Relaxed structures from a DFT study of interstitial C near the interface of SiO2 on 4H-SiC(1-100)

They can include metastable forms and reference structures, such as a clean host or a free molecule. Learned potentials proposed many of the starting structures, and made any amorphous part.

A periodic cell (C81H4O69Si112, charge +1, net moment 1 μB), relaxed in r2SCAN:
266
Lattice="12.3112 0 0 0 10.0772 0 -0.1149 0.7693 25.09" pbc="T T T"
C 4.607 7.212 0.147
Si 7.626 5.186 0.185
Si 4.532 5.299 0.17
C 7.761 7.091 0.199
C 1.493 7.204 0.235
H 3.04 10.054 0.169
Si 10.753 5.167 0.349
Si 1.484 5.314 0.311
C 10.743 7.058 0.371
Si 6.163 7.795 1.046
Si 6.097 2.715 1.135
Si 3.03 2.807 1.126
C 6.077 4.599 1.056
C 9.156 4.565 1.131
Si 3.059 7.787 1.121
Si 9.187 2.722 1.222
Si 12.299 2.675 1.155
C -0.006 4.561 1.177
C 3.038 4.7 1.188
Si 9.213 7.783 1.19
Si 12.285 7.785 1.176
C 3.046 9.656 1.194
C 6.168 9.678 1.155
C 9.193 9.678 1.172
C 12.237 9.664 1.187
Si 1.501 0.221 2.033
Si 4.595 0.229 2.016
C 1.53 2.114 2.034
C 4.554 2.127 2.01
Si 7.665 0.214 2.081
Si 10.724 0.212 2.084
C 7.635 2.111 2.068
C 10.745 2.107 2.07
Si 6.112 5.243 2.874
Si 9.182 5.239 2.913
Si 12.286 5.229 2.946
Si 3.048 5.279 2.947
C 6.148 7.143 2.854
C 9.205 7.135 2.946
C 12.29 7.13 2.941
C 3.057 7.167 2.918
Si 1.514 2.737 3.815
Si 4.573 2.738 3.798
Si 7.652 2.733 3.825
Si 10.742 2.732 3.829
C 1.514 4.626 3.848
C 4.587 4.629 3.813
C 7.646 4.621 3.805
C 10.73 4.619 3.819
Si 1.517 7.777 3.819
Si 4.604 7.781 3.78
Si 7.662 7.762 3.807
Si 10.748 7.761 3.823
C 10.734 9.649 3.843
C 1.5 9.665 3.818
C 4.595 9.669 3.804
C 7.667 9.65 3.844
Si 3.048 0.215 4.69
Si 6.124 0.214 4.702
Si 9.203 0.21 4.722
Si 12.274 0.216 4.705
C 3.044 2.112 4.706
C 6.113 2.108 4.696
C 9.201 2.107 4.718
C 12.281 2.114 4.712
Si 1.508 5.258 5.619
Si 4.59 5.257 5.587
Si 7.66 5.253 5.584
Si 10.739 5.255 5.594
C 7.664 7.145 5.595
C 10.745 7.145 5.599
C 1.516 7.153 5.615
C 4.598 7.154 5.581
Si 3.041 2.741 6.473
Si 6.125 2.73 6.46
Si 9.208 2.733 6.488
Si 12.271 2.744 6.48
C 3.055 4.632 6.512
C 6.122 4.62 6.475
C 9.206 4.622 6.486
C 12.271 4.631 6.51
Si 3.062 7.777 6.486
Si 6.131 7.772 6.48
Si 9.21 7.771 6.476
Si 12.274 7.777 6.484
C 3.04 9.666 6.479
C 6.128 9.658 6.483
C 9.211 9.659 6.497
C 12.269 9.666 6.481
Si 1.486 0.235 7.343
C 4.587 2.103 7.336
Si 4.586 10.283 7.347
C 1.491 2.131 7.365
C 7.663 2.104 7.359
C 10.748 2.12 7.402
Si 7.672 10.288 7.362
Si 10.744 10.298 7.386
Si 6.132 5.251 8.239
Si 3.056 5.262 8.296
Si 9.215 5.253 8.262
Si 12.264 5.266 8.29
C 6.138 7.145 8.271
C 9.22 7.145 8.254
C 3.062 7.155 8.304
C 12.263 7.155 8.274
Si 4.597 2.729 9.081
Si 7.665 2.725 9.124
Si 1.476 2.758 9.135
C 7.663 4.613 9.106
Si 1.484 7.812 9.113
Si 7.699 7.766 9.137
C 4.581 9.639 9.134
C 1.462 9.687 9.111
C 7.683 9.651 9.139
Si 10.747 2.747 9.188
C 4.618 4.619 9.181
C 10.733 4.638 9.227
C 1.498 4.657 9.192
Si 4.615 7.761 9.181
Si 10.73 7.78 9.175
C 10.746 9.669 9.174
C 3.043 2.102 9.912
Si 3.01 10.293 9.927
C 6.107 2.078 9.97
C 9.195 2.104 10.032
Si 6.133 10.276 9.975
Si 9.21 10.299 10.046
C -0.019 2.144 10.122
Si -0.047 10.318 10.079
Si 7.681 5.223 10.855
C 7.784 7.125 10.915
C 1.461 7.293 10.917
Si 4.732 5.151 10.998
Si 1.517 5.317 10.966
Si 10.733 5.284 11.037
C 4.87 7.047 10.986
C 10.716 7.171 10.989
Si 3.025 2.696 11.628
Si 6.077 2.625 11.738
C 2.403 8.142 11.739
C 2.898 9.585 11.654
C 6.153 9.656 11.737
Si 9.211 2.698 11.806
C 3.083 4.62 11.809
C 9.143 4.57 11.803
Si 6.361 7.805 11.805
Si 12.218 7.824 11.829
C 9.212 9.714 11.841
Si -0.026 2.801 11.938
C 6.24 4.497 11.883
Si 9.225 7.838 11.88
C 12.237 9.678 11.89
C -0.011 4.703 11.953
Si 3.773 7.305 12.35
Si 4.529 10.157 12.535
C 4.486 1.969 12.593
C 1.586 2.08 12.663
C 7.615 2.103 12.657
C 10.73 2.13 12.737
Si 1.491 10.27 12.699
Si 7.65 10.327 12.69
Si 10.732 10.338 12.812
O 8.703 4.944 13.173
O -0.045 7.142 13.32
O 6.492 7.485 13.429
O 9.052 7.578 13.516
Si 7.167 4.429 13.553
Si 3.107 5.088 13.621
Si 0.13 5.551 13.641
O 3.949 6.5 13.693
H 10.648 2.528 13.758
O 7.315 2.815 13.91
H 4.483 9.494 13.876
O 2.098 2.495 13.98
Si 3.759 2.512 14.194
O 1.64 5.327 14.207
O 7.619 9.711 14.201
O 1.763 9.762 14.215
Si 7.73 8.085 14.355
O 10.802 9.861 14.378
O 4.055 4.098 14.45
O 11.446 5.109 14.823
O 6.627 5.121 14.869
O 4.174 1.83 15.566
O 2.796 7.757 15.709
Si 1.763 9.019 15.666
O 7.67 7.781 15.934
O 0.237 8.532 15.916
Si 11.178 9.411 15.9
O 11.052 3.075 16.431
Si 11.357 4.666 16.384
Si 6.089 5.11 16.397
O 5.033 6.344 16.483
O 9.96 8.641 16.595
O 11.507 0.595 16.83
Si 3.963 7.493 16.836
O 2.275 10.083 16.782
Si 4.205 2.737 16.94
O 5.493 3.688 16.899
O 2.964 3.769 17.083
O 0.475 4.9 17.148
O 10.116 5.412 17.083
O 4.612 8.985 17.115
O 7.399 5.23 17.287
Si 8.516 8.324 17.257
Si 11.692 2.022 17.486
O 0.932 2.391 17.747
Si 3.583 10.107 17.764
Si 1.551 3.887 17.855
O 4.183 1.521 18.013
Si 8.791 5.495 18.02
O 7.776 9.613 17.953
O 3.196 7.075 18.204
O 8.679 7.107 18.346
O 11.004 2.158 18.931
O 8.891 4.336 19.162
O 3.163 9.541 19.221
O 1.836 4.321 19.38
Si 8.018 10.182 19.496
Si 3.32 7.958 19.567
O 9.594 9.763 19.599
O 7.894 1.763 19.79
O 4.819 7.716 20.113
Si 8.561 3.225 20.335
O 11.696 8.135 20.342
Si 11.279 2.149 20.534
O 2.091 7.544 20.5
O 7.005 9.289 20.453
Si 10.677 9.357 20.729
Si 1.21 4.324 20.875
O 0.21 3.06 21.003
Si 6.099 8.041 21.049
O 11.544 10.701 21.02
O 9.907 2.769 21.121
O 0.373 5.71 21.068
Si 0.602 7.317 21.082
O 6.931 6.657 21.237
O 7.789 4.165 21.45
O 2.439 4.141 21.949
O 9.673 8.981 21.932
Si 7.802 5.639 22.165
O 9.237 6.431 22.355
O 5.465 8.339 22.5
O 0.606 7.898 22.579
Si 9.366 7.903 23.062
O 2.928 8.979 23.106
Si 2.745 4.518 23.491
Si 1.398 8.805 23.636
Si 4.469 8.94 23.597
O 7.31 5.473 23.717
O 0.762 10.319 23.676
O 4.97 10.502 23.726
O 4.095 5.431 23.755
O 7.644 0.923 23.852
O 10.493 0.896 23.882
O 1.461 5.436 23.906
O 7.986 8.259 23.894
H 10.698 5.512 24.031
O 10.64 8.149 24.044
Si 6.168 1.137 24.545
Si 11.983 1.06 24.555
Si 9.068 1.231 24.59
O 2.86 3.276 24.574
O 5.952 2.746 24.747
O -0.09 2.679 24.765
O 9.078 2.853 24.811

A periodic cell (C81H4O69Si112, charge +1, net moment 1 μB), relaxed in r2SCAN:
266
Lattice="12.3112 0 0 0 10.0772 0 -0.1149 0.7693 25.09" pbc="T T T"
C 4.607 7.213 0.148
Si 7.625 5.186 0.186
Si 4.531 5.3 0.172
C 7.76 7.092 0.201
C 1.492 7.205 0.237
H 3.04 10.055 0.171
Si 1.483 5.315 0.312
Si 10.752 5.168 0.35
C 10.742 7.06 0.372
Si 6.162 7.796 1.048
Si 6.097 2.716 1.136
Si 3.03 2.808 1.127
C 6.077 4.6 1.057
C 9.155 4.566 1.132
Si 3.059 7.788 1.122
Si 9.186 2.723 1.223
Si 12.298 2.676 1.155
C 12.304 4.562 1.177
C 3.038 4.701 1.189
Si 9.212 7.784 1.193
Si 12.284 7.786 1.177
C 3.046 9.657 1.195
C 6.167 9.679 1.157
C 9.192 9.679 1.174
C 12.237 9.664 1.188
Si 1.5 0.222 2.034
Si 4.595 0.23 2.018
C 1.53 2.115 2.035
C 4.554 2.128 2.011
Si 7.665 0.215 2.083
Si 10.723 0.213 2.084
C 7.634 2.112 2.069
C 10.745 2.107 2.07
Si 6.111 5.244 2.875
Si 9.181 5.24 2.915
Si 12.286 5.23 2.947
Si 3.048 5.28 2.948
C 6.147 7.144 2.856
C 9.204 7.136 2.949
C 12.289 7.131 2.943
C 3.057 7.168 2.92
Si 1.514 2.738 3.815
Si 4.573 2.739 3.799
Si 7.652 2.734 3.826
Si 10.742 2.733 3.829
C 1.514 4.628 3.849
C 4.587 4.63 3.815
C 7.646 4.622 3.807
C 10.73 4.62 3.82
Si 1.517 7.778 3.82
Si 4.604 7.782 3.783
Si 7.661 7.763 3.81
Si 10.748 7.761 3.825
C 10.733 9.65 3.844
C 1.501 9.666 3.82
C 4.595 9.67 3.806
C 7.666 9.651 3.846
Si 3.048 0.217 4.692
Si 6.123 0.215 4.705
Si 9.202 0.211 4.724
Si 12.274 0.218 4.704
C 3.044 2.113 4.707
C 6.113 2.109 4.698
C 9.201 2.108 4.718
C 12.28 2.115 4.711
Si 1.508 5.259 5.62
Si 4.591 5.258 5.589
Si 7.659 5.254 5.588
Si 10.738 5.256 5.595
C 7.662 7.146 5.599
C 10.746 7.146 5.602
C 1.516 7.154 5.615
C 4.597 7.155 5.585
Si 3.042 2.743 6.473
Si 6.125 2.733 6.461
Si 9.207 2.734 6.488
Si 12.27 2.746 6.479
C 3.055 4.634 6.513
C 6.121 4.622 6.479
C 9.207 4.622 6.487
C 12.271 4.633 6.511
Si 3.061 7.779 6.489
Si 6.129 7.773 6.488
Si 9.209 7.772 6.478
Si 12.276 7.777 6.484
C 3.041 9.668 6.482
C 6.127 9.659 6.487
C 9.209 9.659 6.499
C 12.268 9.666 6.479
Si 1.485 0.238 7.337
C 4.587 2.107 7.336
C 1.49 2.133 7.363
C 7.664 2.105 7.359
C 10.748 2.12 7.401
Si 4.587 10.287 7.352
Si 7.671 10.289 7.366
Si 10.742 10.299 7.383
Si 6.128 5.252 8.246
Si 3.059 5.263 8.298
Si 9.214 5.252 8.263
Si 12.266 5.264 8.293
C 6.134 7.146 8.28
C 9.221 7.145 8.256
C 3.06 7.157 8.307
C 12.266 7.154 8.278
Si 4.598 2.737 9.082
Si 7.665 2.727 9.124
Si 1.478 2.758 9.132
C 7.663 4.613 9.106
Si 1.487 7.818 9.104
Si 7.697 7.766 9.14
C 4.582 9.642 9.142
C 1.46 9.687 9.105
C 7.681 9.652 9.143
Si 10.746 2.745 9.187
C 4.614 4.626 9.19
C 10.734 4.636 9.226
C 1.5 4.659 9.195
Si 4.614 7.758 9.205
Si 10.732 7.779 9.171
C 10.745 9.667 9.171
C 3.042 2.097 9.903
Si 3.008 10.299 9.911
C 6.109 2.084 9.965
C 9.196 2.104 10.032
Si 6.132 10.284 9.986
Si 9.21 10.299 10.046
C -0.017 2.139 10.119
Si 12.264 10.316 10.068
Si 7.676 5.223 10.856
C 7.786 7.124 10.915
C 1.536 7.289 10.935
Si 4.698 5.191 11.017
Si 1.541 5.296 10.98
Si 10.739 5.272 11.037
C 4.816 7.075 11.015
C 10.741 7.163 10.985
Si 3.042 2.683 11.619
C 2.538 8.072 11.643
C 2.906 9.517 11.623
Si 6.072 2.633 11.732
C 6.171 9.664 11.747
Si 9.213 2.7 11.806
C 3.079 4.583 11.803
C 9.143 4.572 11.803
Si 6.348 7.812 11.795
Si 12.229 7.82 11.835
C 9.221 9.711 11.839
Si -0.015 2.785 11.935
C 6.23 4.511 11.878
Si 9.232 7.835 11.88
C 12.242 9.663 11.881
C -0.004 4.69 11.953
C 1.606 2.037 12.649
C 4.491 1.956 12.565
Si 3.942 7.563 12.609
Si 4.557 10.12 12.594
C 7.615 2.11 12.653
C 10.738 2.122 12.734
Si 1.486 10.238 12.688
Si 7.659 10.332 12.692
Si 10.735 10.331 12.811
O 8.701 4.946 13.172
O -0.002 7.132 13.316
O 6.519 7.476 13.422
Si 7.158 4.436 13.546
O 9.075 7.575 13.515
Si 3.117 5.07 13.596
Si 0.145 5.532 13.642
O 3.967 6.437 13.726
H 10.66 2.519 13.757
O 7.311 2.822 13.905
O 2.108 2.41 13.977
H 4.543 9.761 14.039
Si 3.773 2.478 14.177
O 1.646 5.282 14.201
O 1.773 9.678 14.178
O 7.645 9.709 14.2
O 4.042 4.06 14.437
Si 7.749 8.082 14.352
O 10.821 9.851 14.373
O 11.45 5.117 14.824
O 6.62 5.124 14.864
O 4.193 1.815 15.561
O 2.8 7.734 15.715
Si 1.769 8.993 15.662
O 7.682 7.778 15.93
O 0.239 8.523 15.922
Si 11.185 9.408 15.902
O 11.062 3.078 16.429
Si 11.369 4.669 16.385
Si 6.099 5.1 16.395
O 5.049 6.336 16.506
O 9.965 8.646 16.599
O 2.285 10.082 16.748
O 11.518 0.598 16.821
Si 3.97 7.477 16.844
Si 4.215 2.729 16.927
O 5.505 3.678 16.897
O 2.975 3.762 17.08
O 0.491 4.899 17.143
O 10.136 5.417 17.093
O 4.613 8.973 17.112
O 7.421 5.215 17.27
Si 8.518 8.323 17.257
Si 11.7 2.023 17.483
O 0.941 2.389 17.748
Si 3.584 10.102 17.748
Si 1.565 3.884 17.852
O 4.187 1.514 18.003
Si 8.802 5.492 18.018
O 7.778 9.611 17.954
O 3.197 7.066 18.211
O 8.679 7.104 18.344
O 11.009 2.154 18.927
O 8.898 4.336 19.163
O 3.146 9.54 19.2
O 1.845 4.319 19.378
Si 8.02 10.182 19.496
Si 3.315 7.963 19.565
O 9.595 9.762 19.599
O 7.897 1.763 19.789
O 4.814 7.733 20.116
Si 8.565 3.225 20.335
O 11.693 8.133 20.346
Si 11.283 2.149 20.53
O 2.088 7.551 20.502
O 7.007 9.29 20.454
Si 10.676 9.358 20.731
Si 1.215 4.324 20.871
O 0.214 3.06 20.998
O 11.547 10.701 21.018
O 9.911 2.768 21.118
O 0.377 5.709 21.064
Si 0.601 7.317 21.084
Si 6.098 8.045 21.05
O 6.925 6.658 21.237
O 7.792 4.168 21.448
O 2.44 4.142 21.949
O 9.672 8.987 21.935
Si 7.801 5.641 22.164
O 9.234 6.436 22.352
O 5.467 8.342 22.504
O 0.605 7.895 22.582
Si 9.365 7.907 23.064
O 2.928 8.979 23.108
Si 2.746 4.519 23.492
Si 1.398 8.805 23.637
Si 4.468 8.941 23.599
O 7.31 5.475 23.717
O 0.761 10.319 23.677
O 4.968 10.504 23.728
O 4.095 5.433 23.756
O 7.643 0.924 23.853
O 10.492 0.897 23.884
O 1.461 5.436 23.907
O 7.986 8.262 23.896
H 10.696 5.514 24.032
O 10.639 8.15 24.046
Si 6.167 1.138 24.547
Si 11.982 1.061 24.556
Si 9.067 1.232 24.592
O 2.861 3.277 24.574
O 5.952 2.747 24.749
O -0.09 2.68 24.766
O 9.077 2.854 24.813

A periodic cell (C81H4O69Si112, charge +2), relaxed in r2SCAN:
266
Lattice="12.3112 0 0 0 10.0772 0 -0.1149 0.7693 25.09" pbc="T T T"
C 4.622 7.198 0.147
Si 7.642 5.174 0.187
Si 4.547 5.285 0.159
C 7.778 7.078 0.2
C 1.508 7.191 0.229
H 3.054 10.038 0.162
Si 10.771 5.153 0.339
Si 1.499 5.302 0.3
C 10.76 7.045 0.365
Si 6.18 7.782 1.039
Si 0.004 2.662 1.146
Si 6.115 2.701 1.123
Si 3.046 2.794 1.109
C 6.092 4.585 1.052
C 9.175 4.551 1.126
Si 3.074 7.772 1.113
C 6.187 9.665 1.149
Si 9.206 2.708 1.213
C 0.01 4.547 1.17
C 3.054 4.686 1.177
Si 9.232 7.77 1.186
Si 12.3 7.771 1.168
C 3.062 9.64 1.187
C 12.254 9.649 1.182
C 9.214 9.664 1.167
Si 1.517 0.206 2.022
Si 4.613 0.215 2.001
C 1.547 2.098 2.025
C 4.571 2.112 1.997
Si 7.687 0.2 2.069
Si 10.743 0.197 2.078
C 7.654 2.096 2.059
C 10.763 2.092 2.065
C 6.168 7.128 2.85
Si -0.009 5.213 2.935
Si 6.129 5.228 2.863
Si 9.202 5.224 2.903
Si 3.064 5.263 2.934
C -0.006 7.114 2.938
C 9.228 7.12 2.945
C 3.072 7.151 2.913
Si 1.531 2.72 3.8
Si 4.591 2.723 3.78
Si 7.674 2.719 3.811
Si 10.761 2.716 3.819
C 1.531 4.609 3.838
C 4.604 4.613 3.803
C 7.665 4.606 3.797
C 10.748 4.603 3.813
Si 7.684 7.747 3.797
Si 10.768 7.744 3.823
Si 1.532 7.759 3.807
Si 4.623 7.765 3.765
C 1.518 9.647 3.813
C 7.694 9.635 3.835
C 10.757 9.632 3.846
C 4.616 9.653 3.794
Si -0.013 0.198 4.702
Si 3.066 0.199 4.671
Si 6.151 0.201 4.676
Si 9.226 0.194 4.717
C -0.011 2.095 4.706
C 3.063 2.094 4.692
C 6.134 2.094 4.681
C 9.22 2.092 4.713
Si 1.521 5.24 5.602
Si 4.607 5.241 5.569
Si 7.68 5.239 5.571
Si 10.753 5.238 5.583
C 1.528 7.134 5.607
C 4.616 7.138 5.57
C 7.687 7.13 5.59
C 10.765 7.128 5.61
Si 6.15 2.722 6.436
Si -0.024 2.722 6.467
Si 3.06 2.722 6.45
Si 9.228 2.719 6.477
C -0.027 4.611 6.499
C 3.069 4.61 6.495
C 6.138 4.608 6.463
C 9.222 4.608 6.482
Si -0.014 7.752 6.493
Si 3.075 7.754 6.463
Si 6.152 7.755 6.459
Si 9.227 7.755 6.482
C -0.017 9.64 6.494
C 3.066 9.646 6.47
C 6.165 9.642 6.459
C 9.238 9.643 6.502
C 4.612 2.094 7.314
Si 1.513 10.277 7.337
Si 4.63 10.278 7.287
C 1.511 2.092 7.353
C 7.683 2.092 7.35
C 10.768 2.099 7.399
Si 7.699 10.277 7.351
Si 10.77 10.278 7.39
Si 6.147 5.245 8.222
Si 3.067 5.237 8.269
Si 9.225 5.24 8.253
Si 12.268 5.244 8.272
C -0.018 7.138 8.303
C 3.075 7.131 8.271
C 6.155 7.135 8.254
C 9.229 7.134 8.275
Si 4.636 2.752 9.044
Si 1.481 2.735 9.1
Si 7.69 2.723 9.107
C 1.496 4.608 9.149
C 7.672 4.607 9.099
Si 4.624 7.733 9.136
Si 7.692 7.758 9.148
C 4.651 9.626 9.074
C 7.708 9.645 9.139
Si 10.763 2.725 9.178
C 4.628 4.623 9.168
C 10.741 4.615 9.217
Si 1.54 7.743 9.155
Si 10.745 7.757 9.191
C 1.528 9.643 9.167
C 10.786 9.647 9.192
Si 3.115 0.3 9.736
C 3.076 2.128 9.871
C 6.125 2.089 9.956
C 9.213 2.089 10.029
Si 6.17 10.289 9.963
Si 9.239 10.285 10.041
C 0.006 2.111 10.12
Si -0.003 10.291 10.098
Si 7.662 5.239 10.842
Si 1.466 5.186 10.924
C 7.68 7.136 10.942
Si 4.666 5.191 10.986
Si 10.718 5.254 11.021
C 1.507 7.092 10.95
C 4.648 7.113 10.959
C 10.712 7.147 11.017
C 3.37 9.916 11.525
Si 3.047 2.667 11.612
Si 6.114 2.706 11.695
C 6.186 9.668 11.738
Si 9.223 2.695 11.797
C 3.03 4.541 11.768
C 9.125 4.567 11.789
Si -0.045 7.732 11.846
Si 6.183 7.781 11.847
C 9.226 9.686 11.836
Si -0.025 2.754 11.93
C -0.051 4.64 11.95
C 6.221 4.56 11.868
Si 3.087 7.361 11.883
Si 9.168 7.806 11.895
C -0.05 9.608 11.92
C 2.73 9.146 12.301
C 4.558 2.114 12.617
C 7.62 2.12 12.637
C 1.618 2.015 12.672
C 10.737 2.08 12.737
Si 7.698 10.334 12.682
Si 4.834 10.386 12.73
Si 10.712 10.284 12.829
Si 1.3 10.266 12.971
O 8.703 4.952 13.158
O 3.356 6.729 13.346
O -0.015 7.087 13.349
Si 2.967 5.167 13.533
O 6.356 7.513 13.474
O 8.946 7.572 13.527
Si 7.164 4.457 13.551
Si 0.063 5.478 13.66
H 10.667 2.486 13.758
O 2.149 2.521 13.939
O 7.31 2.834 13.886
H 4.57 9.762 14.037
Si 3.79 2.699 14.19
O 1.53 5.143 14.243
O 7.582 9.729 14.189
O 4.027 4.305 14.393
Si 7.63 8.092 14.369
O 10.8 9.786 14.379
O 1.52 9.937 14.509
O 11.328 5.094 14.813
O 6.63 5.134 14.873
O 4.18 1.969 15.542
O 2.744 7.817 15.737
Si 1.659 9.02 15.868
Si 11.116 9.39 15.943
O 7.579 7.817 15.951
O 0.148 8.469 16.063
O 10.962 3.095 16.45
Si 11.273 4.683 16.391
Si 6.056 5.173 16.395
O 5.008 6.419 16.416
O 9.865 8.668 16.604
O 11.461 0.621 16.791
Si 3.951 7.56 16.832
O 5.435 3.775 16.922
Si 4.159 2.812 16.956
O 2.191 10.049 16.994
O 2.903 3.823 17.055
O 0.402 4.928 17.131
O 10.053 5.454 17.091
O 4.591 9.058 17.094
O 7.349 5.281 17.301
Si 8.432 8.346 17.281
Si 11.641 2.039 17.478
O 0.884 2.421 17.694
Si 1.489 3.919 17.831
Si 3.587 10.139 17.848
O 4.141 1.581 18.005
Si 8.74 5.523 18.046
O 7.715 9.641 17.977
O 3.214 7.136 18.209
O 8.617 7.136 18.371
O 10.987 2.147 18.935
O 8.85 4.346 19.166
O 3.299 9.569 19.327
O 1.793 4.331 19.356
Si 7.997 10.191 19.521
Si 3.36 7.963 19.608
O 9.573 9.763 19.598
O 7.877 1.768 19.808
O 4.845 7.644 20.141
Si 8.547 3.228 20.345
O 11.695 8.141 20.331
Si 11.27 2.15 20.538
O 2.091 7.559 20.488
O 6.995 9.29 20.477
Si 10.666 9.355 20.722
Si 1.199 4.328 20.867
O 0.203 3.061 21
O 11.529 10.701 21.02
O 9.901 2.78 21.119
O 0.371 5.718 21.063
Si 0.602 7.324 21.073
Si 6.12 8.021 21.068
O 6.975 6.655 21.246
O 7.784 4.155 21.468
O 2.439 4.143 21.928
O 9.671 8.964 21.927
Si 7.823 5.627 22.179
O 9.263 6.407 22.374
O 5.483 8.313 22.517
O 0.611 7.899 22.571
Si 9.383 7.888 23.063
O 2.944 8.961 23.102
Si 2.755 4.509 23.473
Si 1.413 8.796 23.629
Si 4.482 8.927 23.598
O 4.107 5.42 23.744
O 7.319 5.462 23.725
O 0.785 10.313 23.674
O 4.984 10.489 23.723
O 7.663 0.907 23.846
O 10.512 0.882 23.873
O 1.472 5.426 23.896
O 8.005 8.245 23.898
H 10.72 5.494 24.024
O 10.659 8.143 24.041
Si 12 1.048 24.547
Si 6.186 1.123 24.535
Si 9.088 1.217 24.581
O 2.872 3.266 24.558
O 5.972 2.732 24.738
O -0.075 2.667 24.759
O 9.098 2.838 24.804
